Relaxed structures from a DFT study of Ti substituting for Ir at the Σ3 (111)[1-10] symmetric tilt grain boundary in CsCl-type IrAl

They can include metastable forms and reference structures, such as a clean host or a free molecule. Learned potentials proposed many of the starting structures, and made any amorphous part.

A periodic cell (Al64Ir63Ti), relaxed in r2SCAN:
128
Lattice="11.9744 0 0 0 11.9744 0 0 0 11.9744" pbc="T T T"
Ir 2.976 0 0
Ir 5.986 0 0.001
Ir 8.996 0.001 0.001
Ti 11.973 -0.001 0.001
Ir 3.005 3.006 0.001
Ir 5.985 2.994 0.001
Ir 8.966 3.008 0.001
Ir 11.973 2.977 0
Ir 2.992 5.986 0.001
Ir 5.986 5.987 0.001
Ir 8.98 5.988 0.001
Ir 11.973 5.987 0.001
Ir 3.005 8.967 0.001
Ir 5.986 8.981 0.001
Ir 8.967 8.969 0.001
Ir 11.973 8.998 0.001
Al 1.52 1.523 1.522
Al 4.488 1.49 1.491
Al 7.484 1.491 1.49
Al 10.451 1.523 1.523
Al 1.489 4.49 1.491
Al 4.49 4.492 1.498
Al 7.481 4.493 1.498
Al 10.483 4.49 1.491
Al 1.489 7.485 1.491
Al 4.491 7.482 1.498
Al 7.481 7.483 1.498
Al 10.483 7.485 1.491
Al 1.523 10.45 1.525
Al 4.488 10.484 1.49
Al 7.484 10.484 1.491
Al 10.451 10.452 1.524
Ir -0.001 0 2.979
Ir 3.006 0 3.008
Ir 5.986 0 2.993
Ir 8.966 0 3.008
Ir 2.996 2.997 2.999
Ir 5.986 2.993 2.994
Ir 8.975 2.998 2.999
Ir 11.973 3.007 3.007
Ir 2.992 5.987 2.994
Ir 5.986 5.987 2.996
Ir 8.98 5.987 2.994
Ir 11.973 5.987 2.994
Ir 2.997 8.976 2.999
Ir 5.986 8.981 2.994
Ir 8.975 8.977 2.999
Ir 11.973 8.967 3.008
Al 1.488 1.49 4.49
Al 4.491 1.497 4.493
Al 7.481 1.497 4.493
Al 10.483 1.49 4.49
Al 1.496 4.492 4.493
Al 4.489 4.491 4.491
Al 7.482 4.491 4.491
Al 10.476 4.492 4.493
Al 1.496 7.482 4.493
Al 4.489 7.484 4.491
Al 7.482 7.484 4.491
Al 10.476 7.482 4.493
Al 1.488 10.484 4.49
Al 4.491 10.477 4.493
Al 7.481 10.477 4.493
Al 10.483 10.484 4.49
Ir 2.991 0 5.988
Ir 5.986 0 5.988
Ir 8.98 0 5.988
Ir 11.973 0 5.988
Ir 2.991 2.993 5.988
Ir 5.986 2.995 5.988
Ir 8.98 2.993 5.988
Ir 11.973 2.994 5.988
Ir 2.994 5.987 5.988
Ir 5.986 5.987 5.988
Ir 8.978 5.988 5.988
Ir 11.973 5.987 5.988
Ir 2.992 8.981 5.988
Ir 5.986 8.979 5.988
Ir 8.98 8.982 5.988
Ir 11.973 8.981 5.988
Al 1.488 1.49 7.486
Al 4.491 1.497 7.483
Al 7.48 1.498 7.483
Al 10.483 1.491 7.486
Al 1.496 4.492 7.483
Al 4.489 4.491 7.484
Al 7.482 4.491 7.484
Al 10.476 4.493 7.483
Al 1.495 7.482 7.483
Al 4.489 7.484 7.484
Al 7.482 7.484 7.484
Al 10.476 7.482 7.483
Al 1.488 10.484 7.486
Al 4.491 10.477 7.483
Al 7.481 10.477 7.483
Al 10.483 10.484 7.486
Ir 3.005 0 8.968
Ir 5.985 0 8.982
Ir 8.966 0 8.968
Ir 11.972 0 8.997
Ir 2.996 2.998 8.977
Ir 5.985 2.993 8.982
Ir 8.974 2.998 8.977
Ir 11.973 3.008 8.968
Ir 2.992 5.987 8.982
Ir 5.986 5.987 8.98
Ir 8.98 5.987 8.982
Ir 11.973 5.988 8.982
Ir 2.997 8.977 8.977
Ir 5.986 8.982 8.982
Ir 8.975 8.977 8.977
Ir 11.973 8.968 8.968
Al 1.52 1.523 10.453
Al 4.488 1.49 10.485
Al 7.484 1.49 10.485
Al 10.449 1.525 10.451
Al 1.489 4.49 10.484
Al 4.49 4.492 10.478
Al 7.481 4.493 10.478
Al 10.482 4.49 10.485
Al 1.489 7.485 10.485
Al 4.491 7.482 10.478
Al 7.481 7.483 10.478
Al 10.482 7.485 10.484
Al 1.521 10.451 10.452
Al 4.488 10.484 10.485
Al 7.484 10.484 10.485
Al 10.451 10.452 10.452

A periodic cell (Al64Ir63Ti, net moment 2.7 μB), relaxed in r2SCAN:
128
Lattice="11.9744 0 0 0 11.9744 0 0 0 11.9744" pbc="T T T"
Ir 2.996 0 0.001
Ir 5.986 0 0.001
Ir 8.975 0.001 0.001
Ti 11.973 0 0.001
Ir 3.004 3.006 0.001
Ir 5.986 2.996 0.001
Ir 8.967 3.007 0.001
Ir 11.973 2.999 0.001
Ir 2.995 5.987 0.001
Ir 5.986 5.987 0.001
Ir 8.977 5.988 0.001
Ir 11.973 5.987 0.001
Ir 3.005 8.968 0.001
Ir 5.986 8.978 0.001
Ir 8.967 8.969 0.001
Ir 11.973 8.976 0.001
Al 1.51 1.513 1.511
Al 4.488 1.49 1.49
Al 7.484 1.49 1.49
Al 10.462 1.513 1.511
Al 1.489 4.49 1.491
Al 4.489 4.491 1.498
Al 7.482 4.491 1.498
Al 10.483 4.49 1.491
Al 1.489 7.484 1.491
Al 4.489 7.483 1.498
Al 7.482 7.484 1.498
Al 10.483 7.484 1.491
Al 1.51 10.46 1.512
Al 4.488 10.484 1.49
Al 7.484 10.484 1.49
Al 10.462 10.461 1.511
Ir -0.001 0 2.998
Ir 3.004 0 3.006
Ir 5.986 0 2.996
Ir 8.968 0 3.006
Ir 2.994 2.995 2.996
Ir 5.986 2.993 2.993
Ir 8.977 2.995 2.996
Ir 11.973 3.006 3.006
Ir 2.991 5.987 2.994
Ir 5.986 5.987 2.995
Ir 8.98 5.987 2.994
Ir 11.973 5.987 2.997
Ir 2.994 8.979 2.996
Ir 5.986 8.982 2.993
Ir 8.977 8.979 2.996
Ir 11.973 8.968 3.006
Al 1.488 1.49 4.489
Al 4.49 1.497 4.492
Al 7.482 1.497 4.492
Al 10.483 1.49 4.489
Al 1.496 4.491 4.491
Al 4.489 4.49 4.491
Al 7.483 4.49 4.491
Al 10.476 4.491 4.491
Al 1.496 7.483 4.491
Al 4.489 7.484 4.491
Al 7.483 7.484 4.491
Al 10.476 7.484 4.492
Al 1.488 10.484 4.489
Al 4.49 10.477 4.492
Al 7.482 10.477 4.492
Al 10.483 10.484 4.489
Ir 2.993 0 5.988
Ir 5.986 0 5.988
Ir 8.978 0 5.988
Ir 11.973 0 5.988
Ir 2.991 2.992 5.988
Ir 5.986 2.995 5.988
Ir 8.98 2.993 5.988
Ir 11.973 2.996 5.988
Ir 2.993 5.987 5.988
Ir 5.986 5.987 5.988
Ir 8.978 5.987 5.988
Ir 11.973 5.987 5.988
Ir 2.991 8.982 5.988
Ir 5.986 8.98 5.988
Ir 8.98 8.982 5.988
Ir 11.973 8.979 5.988
Al 1.488 1.49 7.486
Al 4.489 1.497 7.484
Al 7.482 1.497 7.484
Al 10.483 1.49 7.486
Al 1.495 4.491 7.484
Al 4.489 4.49 7.485
Al 7.483 4.49 7.485
Al 10.476 4.491 7.484
Al 1.495 7.484 7.484
Al 4.489 7.484 7.485
Al 7.483 7.484 7.485
Al 10.476 7.484 7.484
Al 1.488 10.484 7.486
Al 4.489 10.477 7.484
Al 7.482 10.477 7.484
Al 10.483 10.484 7.486
Ir 3.004 0 8.97
Ir 5.985 0 8.98
Ir 8.967 0 8.97
Ir 11.972 0 8.978
Ir 2.994 2.995 8.979
Ir 5.986 2.993 8.982
Ir 8.977 2.996 8.979
Ir 11.973 3.007 8.969
Ir 2.991 5.987 8.982
Ir 5.986 5.987 8.98
Ir 8.98 5.987 8.982
Ir 11.973 5.988 8.979
Ir 2.994 8.979 8.979
Ir 5.986 8.982 8.982
Ir 8.977 8.979 8.979
Ir 11.973 8.969 8.969
Al 1.509 1.513 10.465
Al 4.487 1.49 10.485
Al 7.484 1.49 10.485
Al 10.461 1.514 10.464
Al 1.489 4.49 10.485
Al 4.489 4.491 10.478
Al 7.482 4.491 10.478
Al 10.483 4.49 10.485
Al 1.489 7.484 10.485
Al 4.489 7.483 10.478
Al 7.482 7.484 10.478
Al 10.482 7.484 10.485
Al 1.509 10.461 10.465
Al 4.488 10.484 10.485
Al 7.484 10.484 10.485
Al 10.462 10.461 10.465

A periodic cell (Al64Ir63Ti), relaxed in r2SCAN with the first 20 atoms held:
128
Lattice="8.4672 0 0 4.2336 7.3328 0 0 0 28.9184" pbc="T T T"
Al 3.175 0.611 0
Al 7.409 0.611 0
Al 5.292 4.277 0
Al 9.526 4.277 0
Ir 3.175 3.055 1.289
Ir 7.409 3.055 1.289
Ir 5.292 6.722 1.289
Ir 9.526 6.722 1.289
Al 1.058 1.833 1.959
Al 5.292 1.833 1.959
Al 3.175 5.5 1.959
Al 7.409 5.5 1.959
Al 1.058 1.833 26.959
Al 5.292 1.833 26.959
Al 3.175 5.5 26.959
Al 7.409 5.5 26.959
Ir 3.175 3.055 27.63
Ir 7.409 3.055 27.63
Ir 5.292 6.722 27.63
Ir 9.526 6.722 27.63
Ir 3.175 0.612 2.967
Ir 7.409 0.611 2.969
Ir 5.291 4.277 2.966
Ir 9.526 4.277 2.967
Al 3.176 3.056 3.788
Al 7.409 3.056 3.783
Al 5.293 6.722 3.783
Al 9.526 6.722 3.783
Ir 1.059 1.834 4.662
Ir 5.293 1.834 4.662
Ir 3.176 5.5 4.662
Ir 7.409 5.5 4.655
Al 3.176 0.614 5.485
Al 7.41 0.612 5.49
Al 5.292 4.277 5.485
Al 9.528 4.277 5.485
Ir 3.177 3.056 6.384
Ir 7.41 3.059 6.373
Ir 5.295 6.722 6.373
Ir 9.525 6.722 6.374
Al 1.059 1.834 7.234
Al 5.295 1.834 7.234
Al 3.177 5.502 7.234
Al 7.41 5.501 7.217
Ir 3.177 0.614 8.073
Ir 7.411 0.613 8.082
Ir 5.293 4.278 8.073
Ir 9.528 4.278 8.073
Al 7.411 3.043 8.961
Al 3.178 3.057 9.011
Al 5.282 6.73 8.961
Al 9.54 6.73 8.961
Ir 1.081 1.846 9.82
Ir 5.276 1.846 9.82
Ir 3.178 5.48 9.82
Ir 7.411 5.501 9.78
Al 3.179 0.592 10.628
Al 5.312 4.289 10.63
Al 9.51 4.291 10.628
Al 7.412 0.613 10.669
Ir 7.412 3.067 11.493
Ir 5.303 6.72 11.493
Ir 9.521 6.719 11.493
Ti 3.176 3.056 11.877
Al 5.402 1.774 12.536
Al 9.419 1.772 12.537
Al 7.412 5.501 12.465
Al 11.646 5.625 12.536
Ir 3.177 0.684 13.106
Ir 5.235 4.245 13.107
Ir 9.589 4.243 13.106
Ir 7.41 0.612 13.201
Al 7.415 3.096 14.521
Al 5.33 6.707 14.521
Al 9.503 6.709 14.523
Al 3.184 3.061 14.687
Ir 3.181 0.611 15.739
Ir 5.303 4.284 15.74
Ir 9.528 4.283 15.739
Ir 7.414 0.615 15.767
Al 1.06 1.835 16.431
Al 5.3 1.835 16.432
Al 3.181 5.506 16.432
Al 7.415 5.503 16.389
Ir 3.181 3.059 17.428
Ir 7.415 3.059 17.429
Ir 5.298 6.725 17.429
Ir 9.532 6.725 17.43
Al 3.181 0.612 18.241
Al 5.299 4.282 18.241
Al 9.529 4.282 18.241
Al 7.414 0.615 18.257
Ir 1.065 1.837 19.125
Ir 5.296 1.837 19.124
Ir 3.18 5.501 19.124
Ir 7.414 5.503 19.117
Al 3.18 3.058 19.958
Al 7.413 3.059 19.954
Al 5.298 6.724 19.954
Al 9.529 6.724 19.954
Ir 3.179 0.614 20.838
Ir 7.412 0.613 20.84
Ir 5.296 4.28 20.838
Ir 9.529 4.28 20.838
Al 1.061 1.835 21.693
Al 5.296 1.835 21.693
Al 3.178 5.502 21.693
Al 7.412 5.502 21.688
Ir 3.178 3.057 22.543
Ir 7.412 3.058 22.543
Ir 5.295 6.723 22.543
Ir 9.528 6.723 22.543
Al 3.178 0.612 23.43
Al 7.411 0.612 23.43
Al 5.294 4.279 23.43
Al 9.527 4.279 23.43
Ir 1.06 1.834 24.259
Ir 5.293 1.834 24.259
Ir 3.177 5.501 24.259
Ir 7.41 5.501 24.258
Al 3.177 3.056 25.135
Al 7.41 3.057 25.135
Al 5.293 6.722 25.135
Al 9.527 6.722 25.135
Ir 3.176 0.611 25.951
Ir 7.409 0.611 25.95
Ir 5.293 4.278 25.951
Ir 9.526 4.278 25.951

A periodic cell (Al64Ir63Ti), relaxed in r2SCAN with the first 20 atoms held:
128
Lattice="8.4672 0 0 4.2336 7.3328 0 0 0 28.9184" pbc="T T T"
Al 3.175 0.611 0
Al 7.409 0.611 0
Al 5.292 4.277 0
Al 9.526 4.277 0
Ir 3.175 3.055 1.289
Ir 7.409 3.055 1.289
Ir 5.292 6.722 1.289
Ir 9.526 6.722 1.289
Al 1.058 1.833 1.959
Al 5.292 1.833 1.959
Al 3.175 5.5 1.959
Al 7.409 5.5 1.959
Al 1.058 1.833 26.959
Al 5.292 1.833 26.959
Al 3.175 5.5 26.959
Al 7.409 5.5 26.959
Ir 3.175 3.055 27.63
Ir 7.409 3.055 27.63
Ir 5.292 6.722 27.63
Ir 9.526 6.722 27.63
Ir 3.175 0.611 2.965
Ir 7.408 0.61 2.971
Ir 5.291 4.277 2.971
Ir 9.525 4.277 2.971
Al 3.175 3.056 3.786
Al 7.409 3.055 3.779
Al 5.292 6.721 3.786
Al 9.526 6.721 3.786
Ir 1.058 1.833 4.662
Ir 5.292 1.833 4.662
Ir 3.175 5.499 4.664
Ir 7.409 5.499 4.662
Al 3.175 0.611 5.474
Al 7.409 0.608 5.492
Al 5.289 4.279 5.492
Al 9.529 4.279 5.492
Ir 3.176 3.058 6.384
Ir 7.409 3.055 6.369
Ir 5.291 6.721 6.384
Ir 9.528 6.721 6.384
Al 5.295 1.835 7.223
Al 9.524 1.835 7.223
Al 3.176 5.5 7.229
Al 7.409 5.497 7.223
Ir 3.176 0.611 8.049
Ir 7.409 0.612 8.094
Ir 5.293 4.277 8.094
Ir 9.526 4.278 8.094
Al 7.41 3.056 8.929
Al 3.176 3.06 9
Al 5.289 6.72 8.999
Al 9.53 6.72 9.001
Ir 1.063 1.832 9.798
Ir 5.289 1.831 9.799
Ir 3.176 5.5 9.817
Ir 7.41 5.504 9.798
Al 3.175 0.611 10.531
Al 7.41 0.56 10.689
Al 5.248 4.304 10.689
Al 9.572 4.304 10.69
Ir 7.411 3.056 11.411
Ir 3.176 2.916 11.64
Ir 5.41 6.79 11.636
Ir 9.405 6.793 11.642
Al 5.45 1.925 12.442
Al 9.372 1.921 12.444
Al 7.408 5.322 12.444
Al 3.175 5.499 12.476
Ti 3.179 0.613 13.142
Ir 7.41 0.612 13.175
Ir 5.293 4.278 13.175
Ir 9.524 4.276 13.176
Al 7.413 3.058 14.562
Al 3.179 3.195 14.567
Al 5.178 6.656 14.566
Al 9.648 6.656 14.567
Ir 3.177 0.613 15.569
Ir 7.412 0.619 15.791
Ir 5.3 4.278 15.791
Ir 9.525 4.278 15.79
Al 1.074 1.827 16.391
Al 5.281 1.828 16.39
Al 7.411 5.518 16.391
Al 3.178 5.502 16.459
Ir 3.178 3.038 17.423
Ir 7.412 3.058 17.434
Ir 5.313 6.735 17.424
Ir 9.511 6.734 17.423
Al 3.178 0.613 18.209
Al 7.411 0.619 18.262
Al 5.3 4.277 18.262
Al 9.523 4.277 18.263
Ir 1.066 1.832 19.12
Ir 5.289 1.832 19.12
Ir 3.178 5.502 19.125
Ir 7.411 5.508 19.12
Al 3.177 3.055 19.953
Al 7.411 3.057 19.951
Al 5.296 6.725 19.953
Al 9.525 6.725 19.953
Ir 3.177 0.613 20.836
Ir 7.41 0.613 20.841
Ir 5.293 4.279 20.841
Ir 9.527 4.279 20.841
Al 1.061 1.834 21.688
Al 5.293 1.834 21.688
Al 3.177 5.501 21.695
Al 7.41 5.502 21.688
Ir 3.176 3.057 22.544
Ir 7.41 3.057 22.544
Ir 5.293 6.723 22.544
Ir 9.527 6.723 22.544
Al 3.176 0.612 23.427
Al 7.41 0.613 23.43
Al 5.293 4.278 23.431
Al 9.526 4.278 23.43
Ir 1.059 1.834 24.258
Ir 5.292 1.834 24.258
Ir 3.176 5.5 24.26
Ir 7.409 5.501 24.258
Al 3.176 3.056 25.135
Al 7.409 3.056 25.134
Al 5.293 6.723 25.135
Al 9.526 6.723 25.135
Ir 3.175 0.611 25.95
Ir 7.409 0.612 25.951
Ir 5.292 4.278 25.951
Ir 9.525 4.278 25.951

A slab (Al64Ir63Ti), relaxed in r2SCAN with the first 20 atoms held:
128
Lattice="8.4672 0 0 4.2336 7.3328 0 0 0 40.12" pbc="T T F"
Al 5.289 1.839 17.598
Al 9.523 1.839 17.598
Al 7.406 5.506 17.598
Al 11.639 5.506 17.598
Ir 3.172 3.061 18.259
Ir 7.406 3.061 18.259
Ir 5.289 6.728 18.259
Ir 9.523 6.728 18.259
Al 3.172 0.617 19.563
Al 7.406 0.617 19.563
Al 5.289 4.283 19.563
Al 9.523 4.283 19.563
Ir 3.172 3.061 20.841
Ir 7.406 3.061 20.841
Ir 5.289 6.728 20.841
Ir 9.523 6.728 20.841
Al 5.289 1.839 21.519
Al 9.523 1.839 21.519
Al 7.406 5.506 21.519
Al 11.639 5.506 21.519
Ir 5.29 4.28 6.393
Ir 3.338 0.519 6.553
Ir 7.242 0.519 6.553
Ir 9.524 4.471 6.552
Al 5.29 1.992 7.007
Al 3.308 5.425 7.002
Al 7.272 5.425 7.002
Al 9.524 1.837 7.13
Ti 9.524 6.725 7.634
Ir 3.146 3.044 8.027
Ir 7.434 3.044 8.027
Ir 5.29 6.756 8.027
Al 5.29 4.281 8.843
Al 3.152 0.627 8.932
Al 7.428 0.627 8.932
Al 9.524 4.258 8.932
Ir 5.29 1.817 9.729
Ir 7.425 5.515 9.728
Ir 11.622 5.515 9.728
Ir 9.523 1.837 9.787
Al 9.523 6.726 10.529
Al 3.19 3.07 10.567
Al 7.39 3.07 10.567
Al 5.29 6.707 10.567
Ir 3.173 0.616 11.484
Ir 7.406 0.616 11.484
Ir 5.29 4.282 11.47
Ir 9.523 4.282 11.484
Al 5.29 1.841 12.311
Al 9.523 1.838 12.337
Al 7.404 5.503 12.31
Al 11.643 5.503 12.31
Ir 3.171 3.06 13.176
Ir 7.408 3.06 13.176
Ir 5.29 6.729 13.176
Ir 9.523 6.727 13.167
Al 3.174 0.616 14.064
Al 7.405 0.616 14.064
Al 5.29 4.283 14.055
Al 9.523 4.285 14.064
Ir 5.29 1.84 14.887
Ir 9.523 1.839 14.896
Ir 7.406 5.506 14.887
Ir 11.64 5.506 14.887
Al 3.173 3.062 15.764
Al 7.405 3.062 15.764
Al 5.289 6.727 15.764
Al 9.523 6.728 15.76
Ir 3.174 0.617 16.583
Ir 7.405 0.617 16.583
Ir 5.289 4.284 16.579
Ir 9.523 4.285 16.583
Ir 3.172 0.617 22.522
Ir 7.406 0.617 22.522
Ir 5.289 4.283 22.521
Ir 9.523 4.283 22.522
Al 3.172 3.06 23.339
Al 7.406 3.06 23.339
Al 5.289 6.727 23.339
Al 9.523 6.727 23.339
Ir 5.289 1.838 24.214
Ir 9.523 1.838 24.214
Ir 7.406 5.505 24.214
Ir 11.64 5.505 24.214
Al 3.172 0.615 25.048
Al 7.406 0.615 25.048
Al 5.289 4.282 25.048
Al 9.523 4.282 25.048
Ir 3.172 3.059 25.925
Ir 7.406 3.059 25.925
Ir 5.289 6.726 25.925
Ir 9.523 6.726 25.925
Al 5.289 1.837 26.792
Al 9.523 1.837 26.792
Al 7.406 5.503 26.792
Al 11.64 5.503 26.792
Ir 3.172 0.614 27.633
Ir 7.406 0.614 27.633
Ir 5.289 4.28 27.633
Ir 9.523 4.28 27.633
Al 3.172 3.058 28.51
Al 7.406 3.058 28.51
Al 5.289 6.724 28.51
Al 9.523 6.724 28.51
Ir 5.289 1.835 29.348
Ir 9.523 1.835 29.347
Ir 7.406 5.501 29.348
Ir 11.64 5.501 29.348
Al 3.172 0.613 30.261
Al 7.406 0.613 30.261
Al 5.289 4.28 30.261
Al 9.523 4.28 30.261
Ir 3.173 3.057 31.019
Ir 7.406 3.057 31.019
Ir 5.289 6.723 31.019
Ir 9.523 6.723 31.019
Al 5.289 1.837 32.159
Al 9.523 1.836 32.159
Al 7.406 5.503 32.159
Al 11.64 5.503 32.159
Ir 3.172 0.615 32.749
Ir 7.406 0.615 32.749
Ir 5.29 4.281 32.749
Ir 9.523 4.281 32.749
Al 3.173 3.056 33.624
Al 7.406 3.056 33.624
Al 5.289 6.722 33.624
Al 9.523 6.722 33.624

A slab (Al64Ir63Ti), relaxed in r2SCAN with the first 20 atoms held:
128
Lattice="8.4672 0 0 4.2336 7.3328 0 0 0 40.12" pbc="T T F"
Al 5.289 1.839 17.598
Al 9.523 1.839 17.598
Al 7.406 5.506 17.598
Al 11.639 5.506 17.598
Ir 3.172 3.061 18.259
Ir 7.406 3.061 18.259
Ir 5.289 6.728 18.259
Ir 9.523 6.728 18.259
Al 3.172 0.617 19.563
Al 7.406 0.617 19.563
Al 5.289 4.283 19.563
Al 9.523 4.283 19.563
Ir 3.172 3.061 20.841
Ir 7.406 3.061 20.841
Ir 5.289 6.728 20.841
Ir 9.523 6.728 20.841
Al 5.289 1.839 21.519
Al 9.523 1.839 21.519
Al 7.406 5.506 21.519
Al 11.639 5.506 21.519
Ir 7.406 0.55 6.495
Ti 3.171 0.616 6.494
Ir 5.227 4.318 6.497
Ir 9.584 4.318 6.496
Al 5.478 1.948 7.046
Al 9.333 1.948 7.046
Al 7.406 5.284 7.044
Al 11.639 5.507 7.139
Ir 3.172 2.81 7.854
Ir 5.509 6.853 7.852
Ir 9.303 6.853 7.853
Ir 7.406 3.061 8.114
Al 7.406 0.554 8.864
Al 5.236 4.313 8.865
Al 9.575 4.313 8.865
Al 3.172 0.617 9.076
Ir 5.296 1.842 9.748
Ir 9.516 1.842 9.748
Ir 7.406 5.497 9.748
Ir 11.639 5.505 9.757
Al 3.172 3.063 10.523
Al 5.287 6.725 10.522
Al 9.525 6.725 10.522
Al 7.406 3.06 10.607
Ir 3.172 0.616 11.52
Ir 7.406 0.617 11.468
Ir 5.289 4.282 11.468
Ir 9.522 4.282 11.468
Al 5.295 1.842 12.319
Al 9.517 1.842 12.319
Al 7.406 5.498 12.319
Al 11.639 5.505 12.327
Ir 3.172 3.061 13.169
Ir 7.406 3.061 13.184
Ir 5.289 6.727 13.169
Ir 9.523 6.727 13.169
Al 3.172 0.617 14.082
Al 7.406 0.614 14.057
Al 5.287 4.284 14.057
Al 9.525 4.284 14.057
Ir 5.29 1.839 14.891
Ir 9.522 1.839 14.891
Ir 7.406 5.505 14.891
Ir 11.639 5.506 14.889
Al 3.172 3.061 15.761
Al 7.406 3.061 15.768
Al 5.289 6.727 15.761
Al 9.523 6.727 15.761
Ir 3.172 0.618 16.588
Ir 7.406 0.617 16.58
Ir 5.288 4.284 16.58
Ir 9.523 4.284 16.58
Ir 3.172 0.616 22.522
Ir 7.406 0.617 22.522
Ir 5.289 4.283 22.521
Ir 9.523 4.283 22.522
Al 3.172 3.059 23.339
Al 7.406 3.059 23.339
Al 5.289 6.726 23.339
Al 9.523 6.726 23.339
Ir 5.289 1.837 24.214
Ir 9.523 1.837 24.214
Ir 7.406 5.504 24.214
Ir 11.639 5.504 24.214
Al 3.172 0.614 25.048
Al 7.406 0.614 25.048
Al 5.289 4.281 25.048
Al 9.523 4.281 25.048
Ir 3.172 3.058 25.925
Ir 7.406 3.058 25.925
Ir 5.289 6.724 25.925
Ir 9.523 6.724 25.925
Al 5.289 1.835 26.792
Al 9.523 1.835 26.792
Al 7.406 5.502 26.792
Al 11.639 5.502 26.792
Ir 3.172 0.612 27.633
Ir 7.406 0.612 27.633
Ir 5.289 4.279 27.633
Ir 9.523 4.279 27.633
Al 3.172 3.056 28.51
Al 7.406 3.056 28.51
Al 5.289 6.723 28.51
Al 9.523 6.723 28.51
Ir 5.289 1.833 29.348
Ir 9.523 1.833 29.348
Ir 7.406 5.5 29.348
Ir 11.64 5.499 29.348
Al 3.172 0.612 30.261
Al 7.406 0.612 30.261
Al 5.289 4.278 30.261
Al 9.523 4.278 30.261
Ir 3.172 3.055 31.019
Ir 7.406 3.055 31.019
Ir 5.289 6.722 31.019
Ir 9.523 6.722 31.019
Al 5.289 1.835 32.159
Al 9.523 1.835 32.159
Al 7.406 5.501 32.159
Al 11.64 5.501 32.159
Ir 3.172 0.613 32.749
Ir 7.406 0.613 32.749
Ir 5.289 4.28 32.749
Ir 9.523 4.28 32.749
Al 3.172 3.054 33.625
Al 7.406 3.054 33.625
Al 5.289 6.721 33.625
Al 9.523 6.72 33.625
